Relaxed surfaces of MgN2Be12C5 (R-3m)

Miller indices refer to the conventional cell with roughly a = 3.0 Å, c = 52.5 Å. A slab's termination, or an adsorbate's site, needn't be the most stable one. Unless it was free, the lattice is the bulk crystal's, which may come from another functional.

A (01-18) slab (60 Be, 25 C, 5 Mg and 10 N atoms), relaxed in r2SCAN:
100
Lattice="3.0264 0 0 0 18.8675 0 0 0 25.9129" pbc="T T F"
Be 1.513 18.064 7.368
Be 0 1.857 7.458
Be 0 15.364 7.457
Be 1.513 4.52 7.567
Be 0 7.182 7.702
N 1.513 14.644 7.849
C 0 17.163 7.826
C 1.513 0.954 7.896
Be 1.513 9.841 7.894
C 0 3.612 7.998
C 1.513 6.267 8.121
Mg 0 12.935 8.138
C 0 8.917 8.278
Be 0 0.061 8.503
N 1.513 11.404 8.494
Be 1.513 16.315 8.465
Be 1.513 2.713 8.591
Be 0 5.366 8.706
Be 1.513 8.012 8.849
Be 0 10.651 9.068
Be 1.513 14.449 9.642
Be 0 17.131 9.748
Be 1.513 0.901 9.815
Be 0 3.543 9.912
Be 1.513 6.187 10.033
Be 0 8.823 10.184
N 0 13.698 10.261
C 1.513 16.23 10.313
C 0 0 10.396
C 1.513 2.636 10.489
C 0 5.276 10.601
Mg 1.513 12.059 10.563
C 1.513 7.917 10.736
N 0 10.433 10.863
Be 0 15.323 10.898
Be 1.513 17.974 10.999
Be 0 1.739 11.082
Be 1.513 4.375 11.184
Be 0 7.014 11.312
Be 1.513 9.666 11.467
Be 0 13.502 12.043
Be 1.513 16.163 12.168
Be 0 18.803 12.274
Be 1.513 2.566 12.365
Be 0 5.203 12.469
Be 1.513 7.844 12.594
N 1.513 12.733 12.664
C 0 15.26 12.746
C 1.513 17.902 12.859
C 0 1.667 12.956
Mg 0 11.1 12.956
C 1.513 4.299 13.054
C 0 6.94 13.167
N 1.513 9.467 13.249
Be 1.513 14.357 13.319
Be 0 16.998 13.443
Be 1.513 0.767 13.548
Be 0 3.398 13.639
Be 1.513 6.038 13.745
Be 0 8.699 13.87
Be 1.513 12.535 14.446
Be 0 15.186 14.601
Be 1.513 17.825 14.728
Be 0 1.595 14.831
Be 1.513 4.227 14.914
Be 0 6.878 15.015
N 0 11.768 15.05
C 1.513 14.283 15.177
Mg 1.513 10.142 15.35
C 0 16.925 15.312
C 1.513 0.697 15.424
C 0 3.333 15.517
C 1.513 5.971 15.6
N 0 8.503 15.652
Be 0 13.378 15.729
Be 1.513 16.014 15.88
Be 0 18.657 16
Be 1.513 2.432 16.098
Be 0 5.07 16.165
Be 1.513 7.752 16.271
Be 0 11.55 16.845
Be 1.513 14.188 17.064
Be 0 16.835 17.207
Be 1.513 0.62 17.322
Be 0 3.272 17.41
Be 1.513 5.886 17.448
N 1.513 10.797 17.419
C 0 13.283 17.635
Mg 0 9.266 17.775
C 1.513 15.933 17.792
C 0 18.589 17.915
C 1.513 2.379 18.017
Be 1.513 12.36 18.019
C 0 5.038 18.086
N 1.513 7.556 18.064
Be 0 15.018 18.211
Be 1.513 17.681 18.345
Be 0 1.476 18.455
Be 1.513 4.137 18.544
Be 0 6.837 18.455

A (0001) slab (12 Be, 5 C, 1 Mg and 2 N atoms), relaxed in r2SCAN with the first 9 atoms held:
20
Lattice="3.0264 0 0 -1.5132 2.6209 0 0 0 30.5843" pbc="T T F"
Be 0 1.747 12.161
C 0 0 12.784
Be 1.513 0.874 13.407
Be 0 0 14.662
C 1.513 0.874 15.285
Be 0 1.747 15.908
Be 1.513 0.874 17.163
C 0 1.747 17.787
Be 0 0 18.408
Be 0 0 7.271
C 1.513 0.874 7.748
Be 0 1.747 8.377
Be 1.513 0.874 9.668
C 0 1.747 10.281
Be 0 0 10.906
Be 0 1.747 19.672
N 0 0 20.157
Mg 1.513 0.874 21.552
N 0 1.747 22.998
Be 0 0 23.332

A (0 1 -1 11) slab (60 Be, 25 C, 5 Mg and 10 N atoms), relaxed in r2SCAN with the first 37 atoms held:
100
Lattice="3.0264 0 0 1.5132 19.9872 0 0 0 26.3068" pbc="T T F"
C 1.513 1.71 11.35
Be 1.513 5.289 11.32
Be 1.513 12.46 11.266
Be 3.026 18.118 11.38
Be 3.026 0.743 11.816
C 3.026 4.323 11.786
Be 3.026 7.902 11.756
C 1.513 6.936 12.223
Be 1.513 10.514 12.192
Be 1.513 3.356 12.252
Be 3.026 16.173 12.306
Be 3.026 5.969 12.689
C 3.026 9.55 12.66
Be 1.513 18.79 12.745
N 1.513 15.325 12.837
Mg 3.026 13.686 12.935
N 1.513 12.047 13.033
Be 1.513 8.582 13.125
Be 1.513 1.416 13.181
C 3.026 17.823 13.211
C 3.026 0.45 13.648
Be 3.026 4.029 13.618
Be 3.026 11.2 13.564
Be 1.513 16.858 13.678
C 1.513 3.063 14.084
Be 1.513 6.642 14.054
Be 3.026 19.47 14.114
C 3.026 5.676 14.521
Be 3.026 9.254 14.49
Be 3.026 2.096 14.551
Be 1.513 14.913 14.604
Be 1.513 4.709 14.987
C 1.513 8.29 14.958
Be 3.026 17.53 15.043
N 3.026 14.065 15.136
Mg 1.513 12.426 15.233
N 3.026 10.787 15.331
Be 3.026 10.549 7.212
C 1.513 9.594 7.598
Be 1.513 13.109 7.767
Be 3.026 8.745 7.974
C 3.026 12.165 8.045
Be 3.026 18.597 7.984
Be 3.026 1.295 8.241
N 1.513 17.839 8.286
Mg 3.026 16.108 8.366
Be 1.513 11.182 8.493
C 1.513 0.347 8.578
N 1.513 14.578 8.55
Be 1.513 3.907 8.674
C 3.026 2.963 8.996
Be 3.026 13.745 9.022
Be 3.026 6.472 9.117
Be 1.513 19.41 9.101
C 1.513 5.563 9.444
Be 1.513 9.193 9.389
Be 1.513 2 9.48
C 3.026 8.162 9.816
Be 3.026 4.593 9.921
Be 3.026 11.792 9.905
Be 1.513 17.412 10.036
Be 1.513 7.248 10.331
C 1.513 10.811 10.363
Be 1.513 0.067 10.475
N 3.026 16.598 10.562
Mg 1.513 14.935 10.671
Be 3.026 9.862 10.803
N 3.026 13.295 10.776
Be 3.026 2.669 10.89
C 1.513 19.098 10.921
Be 3.026 7.329 15.398
Be 3.026 0.125 15.511
C 1.513 16.556 15.512
Be 1.513 9.969 15.85
Be 1.513 2.749 15.978
Be 3.026 15.589 15.968
C 3.026 19.167 15.952
Be 3.026 5.409 16.38
Be 1.513 18.172 16.423
C 3.026 1.837 16.493
Be 1.513 7.976 16.776
Be 1.513 0.803 16.921
C 1.513 4.441 16.865
Be 3.026 13.644 16.873
Be 3.026 3.531 17.192
C 3.026 7.05 17.293
N 1.513 12.814 17.36
Be 1.513 16.216 17.385
Mg 3.026 11.279 17.537
Be 1.513 6.103 17.63
N 1.513 9.542 17.601
C 3.026 15.245 17.843
Be 3.026 18.797 17.83
Be 3.026 8.785 17.896
Be 1.513 14.294 18.127
Be 3.026 1.257 18.334
C 1.513 17.819 18.293
Be 3.026 16.88 18.614
C 1.513 0.407 18.712
Be 1.513 19.445 19.107

A (01-15) slab (48 Be, 20 C, 4 Mg and 8 N atoms), relaxed in r2SCAN with the first 32 atoms held:
80
Lattice="3.0264 0 0 1.5132 18.0614 0 0 0 24.4039" pbc="T T F"
Be 1.513 8.896 10.278
Be 3.026 6.258 10.521
C 3.026 13.357 10.489
C 1.513 10.718 10.732
Be 1.513 3.62 10.763
Be 3.026 15.183 10.944
Be 3.026 0.977 11.005
C 3.026 8.08 10.975
C 1.513 5.442 11.218
Be 1.513 12.54 11.186
Be 3.026 9.902 11.429
C 3.026 2.802 11.46
N 1.513 0.292 11.735
Be 1.513 7.264 11.672
Be 3.026 4.626 11.915
Be 1.513 1.989 12.158
Mg 1.513 16.794 12.246
Be 3.026 13.537 12.335
Be 1.513 10.9 12.578
Be 3.026 8.262 12.821
N 3.026 15.234 12.758
C 1.513 12.723 13.033
Be 1.513 5.624 13.064
Be 3.026 2.986 13.307
C 3.026 10.084 13.275
Be 1.513 0.343 13.548
C 1.513 7.446 13.518
Be 1.513 14.549 13.488
Be 3.026 11.906 13.729
C 3.026 4.808 13.761
C 1.513 2.169 14.003
Be 1.513 9.268 13.972
Mg 1.513 17.773 7.149
Be 3.026 14.811 7.389
Be 1.513 12.183 7.583
Be 3.026 9.554 7.821
N 3.026 16.445 7.781
C 1.513 13.975 7.905
Be 1.513 6.924 8.06
C 3.026 11.347 8.132
Be 3.026 4.3 8.299
C 1.513 8.715 8.373
Be 1.513 15.765 8.474
Be 1.513 1.686 8.641
C 3.026 6.084 8.613
Be 3.026 13.157 8.616
Be 1.513 10.538 8.846
C 1.513 3.46 8.869
N 3.026 0.971 9.112
Be 3.026 7.907 9.084
Be 1.513 5.28 9.333
Be 3.026 2.69 9.601
Mg 3.026 17.389 9.744
Be 1.513 14.152 9.822
Be 3.026 11.537 10.044
N 1.513 15.852 10.221
N 1.513 17.73 14.143
Be 3.026 6.627 14.221
Be 1.513 3.968 14.469
Be 3.026 1.204 14.819
Be 1.513 12.879 14.895
Mg 3.026 16.393 15.015
Be 3.026 10.276 15.163
N 1.513 14.555 15.274
Be 1.513 7.638 15.411
C 3.026 12.077 15.61
Be 3.026 4.998 15.652
Be 3.026 13.964 15.75
Be 1.513 2.369 15.887
C 1.513 9.451 15.87
C 3.026 6.831 16.108
Be 1.513 11.272 16.182
C 1.513 4.226 16.346
Be 3.026 8.63 16.427
C 3.026 1.637 16.611
Be 1.513 5.992 16.668
Be 3.026 3.359 16.931
Be 1.513 0.655 17.007
N 3.026 17.07 17.121
Be 1.513 16.964 17.333
